Relaxed structures: P-3m1 PdTe2(0001) on Fm-3m HgF2(111)

1 cell of PdTe2(0001) on 1 of HgF2(111), with [1-210] along [10-1]; the film is strained by −3.4% and −3.4% in the plane and +4.7% along its normal. The learned potential PET-MAD placed the film on the substrate, for up to three pairs of terminations. DFT then relaxed up to 6 Å on each side of the interface, with the rest of the substrate held and the rest of the film rigid, and the same atoms of each slab alone.

The interface (14 F, 7 Hg, 3 Pd and 6 Te atoms), relaxed in r2SCAN+rVV10:
30
Lattice="3.9174 0 0 -1.9587 3.3925 0 0 0 50.4" pbc="T T F"
F -0.002 2.269 6.879
Hg -0.002 0.006 7.637
F 1.956 1.136 8.438
F 3.914 0 10.077
Hg 1.958 1.13 10.847
F 0 2.262 11.651
F 1.959 1.131 13.25
Hg 0 2.262 14.049
F 0 0 14.849
F 0 2.262 16.448
Hg 0 0 17.248
F 1.959 1.131 18.048
F 0 0 19.647
Hg 1.959 1.131 20.447
F 0 2.262 21.246
F 1.959 1.133 22.856
Hg -0.001 2.265 23.621
F -0.001 0.003 24.454
F 0.001 2.268 26.027
Hg 0 0.006 26.798
F 1.955 1.141 27.727
Te 0.006 0.011 29.776
Pd 0.005 2.272 31.196
Te 1.96 1.144 32.619
Te -1.908 3.379 35.171
Pd 0.05 2.249 36.623
Te 2.008 1.117 38.075
Te -1.908 3.377 40.608
Pd 0.052 2.247 42.035
Te 2.01 1.116 43.494

The strained slab of P-3m1 PdTe2(0001) alone (3 Pd and 6 Te atoms), relaxed in r2SCAN+rVV10:
9
Lattice="3.9174 0 0 -1.9587 3.3925 0 0 0 26.88" pbc="T T F"
Te 0.011 0.012 6.567
Pd 0.011 2.273 8.028
Te 1.969 1.143 9.455
Te 0.012 0.014 11.99
Pd 0.012 2.276 13.442
Te 1.97 1.145 14.894
Te 0.013 0.012 17.427
Pd 0.014 2.274 18.854
Te 1.972 1.143 20.313
